Relaxed surfaces of YSi (Cmcm)

Miller indices refer to the conventional cell with roughly a = 4.3 Å, b = 10.6 Å, c = 3.8 Å. A slab's termination, or an adsorbate's site, needn't be the most stable one. Unless it was free, the lattice is the bulk crystal's, which may come from another functional.

A (010) slab with O added as an adsorbate (1 O, 16 Si and 16 Y atoms), relaxed in r2SCAN with the first 16 atoms held:
33
Lattice="0 8.573 0 -7.6802 -4.2865 0 0 0 23.5454" pbc="T T F"
Y -6.72 0 6.485
Y -2.88 0 6.485
Y -6.72 4.287 6.485
Y -2.88 4.287 6.485
Si -4.8 -2.143 7.066
Si -4.8 2.143 7.066
Si -0.96 2.143 7.066
Si -0.96 6.43 7.066
Si -6.72 -2.143 8.679
Si -6.72 2.143 8.679
Si -2.88 2.143 8.679
Si -2.88 6.43 8.679
Y -4.8 0 9.358
Y -0.96 0 9.358
Y -4.8 4.287 9.358
Y -0.96 4.287 9.358
Y -6.719 2.144 11.632
Y -6.719 -2.142 11.704
Y -2.85 2.144 11.706
Y -2.908 6.431 11.706
Si -4.782 0.016 12.366
Si -0.975 -0.014 12.366
Si -4.782 4.273 12.366
Si -0.975 4.302 12.366
Si -6.719 0.083 13.845
Si -6.719 4.205 13.845
Si -2.879 0.001 14.006
Si -2.879 4.288 14.006
Y -4.805 2.144 14.577
Y -0.953 6.431 14.577
Y -5.073 -2.142 14.894
Y -0.685 2.144 14.894
O -6.719 -2.142 16.141

A (010) slab with O added as an adsorbate (1 O, 16 Si and 16 Y atoms), relaxed in r2SCAN with the first 16 atoms held:
33
Lattice="0 8.573 0 -7.6802 -4.2865 0 0 0 23.5454" pbc="T T F"
Y -6.72 0 6.485
Y -2.88 0 6.485
Y -6.72 4.287 6.485
Y -2.88 4.287 6.485
Si -4.8 -2.143 7.066
Si -4.8 2.143 7.066
Si -0.96 2.143 7.066
Si -0.96 6.43 7.066
Si -6.72 -2.143 8.679
Si -6.72 2.143 8.679
Si -2.88 2.143 8.679
Si -2.88 6.43 8.679
Y -4.8 0 9.358
Y -0.96 0 9.358
Y -4.8 4.287 9.358
Y -0.96 4.287 9.358
Y -6.715 -2.136 11.652
Y -6.715 2.136 11.652
Y -2.862 2.103 11.733
Y -2.862 6.47 11.733
Si -4.824 0 12.337
Si -0.94 0 12.296
Si -4.748 4.287 12.314
Si -0.959 4.287 12.408
Si -6.609 4.287 13.831
Si -6.729 0 13.97
Si -2.851 4.287 14.025
Si -2.944 0 14.212
Y -4.807 -2.136 14.546
Y -4.807 2.136 14.546
Y -0.937 1.98 14.648
Y -0.937 6.593 14.648
O -1.601 0 15.423

A (010) slab (16 Si and 16 Y atoms), relaxed in r2SCAN with the first 16 atoms held:
32
Lattice="0 8.573 0 -7.6802 -4.2865 0 0 0 23.5454" pbc="T T F"
Y -6.72 0 6.485
Y -2.88 0 6.485
Y -6.72 4.287 6.485
Y -2.88 4.287 6.485
Si -4.8 -2.143 7.066
Si -4.8 2.143 7.066
Si -0.96 2.143 7.066
Si -0.96 6.43 7.066
Si -6.72 -2.143 8.679
Si -6.72 2.143 8.679
Si -2.88 2.143 8.679
Si -2.88 6.43 8.679
Y -4.8 0 9.358
Y -0.96 0 9.358
Y -4.8 4.287 9.358
Y -0.96 4.287 9.358
Y -6.719 -2.142 11.683
Y -6.719 2.144 11.683
Y -2.879 2.144 11.684
Y -2.879 6.431 11.684
Si -4.799 0.001 12.362
Si -0.959 0.001 12.362
Si -4.799 4.288 12.362
Si -0.959 4.287 12.362
Si -6.719 0.001 13.981
Si -2.879 0.001 13.981
Si -6.719 4.287 13.981
Si -2.879 4.288 13.981
Y -4.799 -2.142 14.551
Y -4.799 2.144 14.551
Y -0.959 2.144 14.551
Y -0.959 6.431 14.551

A (010) slab with H added as an adsorbate (1 H, 8 Si and 8 Y atoms), relaxed in RPBE with the first 8 atoms held:
17
Lattice="3.8671 4.3111 0 -3.8671 4.3111 0 0 0 23.605" pbc="T T F"
Y -2.9 4.311 6.488
Y 0.967 4.311 6.488
Si -0.967 2.156 7.06
Si -0.967 6.467 7.06
Si 0.967 2.156 8.7
Si 0.967 6.467 8.7
Y -0.967 4.311 9.379
Y 2.9 4.311 9.379
Y 0.967 2.156 11.741
Y 0.966 6.467 11.732
Si -0.967 4.311 12.412
Si 2.9 4.311 12.412
Si 0.966 4.242 13.987
Si -2.901 4.381 13.987
Y -1.131 2.156 14.748
Y -0.804 6.467 14.748
H 0.966 6.467 16.107

A (010) slab with H added as an adsorbate (1 H, 8 Si and 8 Y atoms), relaxed in RPBE with the first 8 atoms held:
17
Lattice="3.8671 4.3111 0 -3.8671 4.3111 0 0 0 23.605" pbc="T T F"
Y -2.9 4.311 6.488
Y 0.967 4.311 6.488
Si -0.967 2.156 7.06
Si -0.967 6.467 7.06
Si 0.967 2.156 8.7
Si 0.967 6.467 8.7
Y -0.967 4.311 9.379
Y 2.9 4.311 9.379
Y 0.971 2.156 11.723
Y 0.962 6.467 11.723
Si -0.967 4.314 12.411
Si 2.9 4.309 12.411
Si -2.901 4.312 13.993
Si 0.967 4.312 13.993
Y -0.967 6.467 14.694
Y -0.967 2.157 14.805
H -0.967 2.163 16.834

A (010) slab with OH added as an adsorbate (1 H, 1 O, 8 Si and 8 Y atoms), relaxed in RPBE with the first 8 atoms held:
18
Lattice="3.8671 4.3111 0 -3.8671 4.3111 0 0 0 23.605" pbc="T T F"
Y -2.9 4.311 6.488
Y 0.967 4.311 6.488
Si -0.967 2.156 7.06
Si -0.967 6.467 7.06
Si 0.967 2.156 8.7
Si 0.967 6.467 8.7
Y -0.967 4.311 9.379
Y 2.9 4.311 9.379
Y 0.967 2.151 11.734
Y 0.967 6.466 11.727
Si -0.964 4.31 12.397
Si 2.897 4.31 12.398
Si 0.967 4.209 13.969
Si -2.9 4.398 13.962
Y -1.159 2.141 14.794
Y -0.775 6.452 14.794
O 0.967 6.485 16.377
H 0.967 7.328 16.865

A (010) slab with OH added as an adsorbate (1 H, 1 O, 8 Si and 8 Y atoms), relaxed in RPBE with the first 8 atoms held:
18
Lattice="3.8671 4.3111 0 -3.8671 4.3111 0 0 0 23.605" pbc="T T F"
Y -2.9 4.311 6.488
Y 0.967 4.311 6.488
Si -0.967 2.156 7.06
Si -0.967 6.467 7.06
Si 0.967 2.156 8.7
Si 0.967 6.467 8.7
Y -0.967 4.311 9.379
Y 2.9 4.311 9.379
Y 0.967 2.156 11.726
Y 0.966 6.467 11.726
Si -0.967 4.311 12.413
Si 2.9 4.311 12.413
Si -2.901 4.31 13.995
Si 0.966 4.312 13.995
Y -0.965 2.156 14.657
Y -0.97 6.467 14.887
O -1.001 6.467 16.935
H -1.022 6.467 17.897
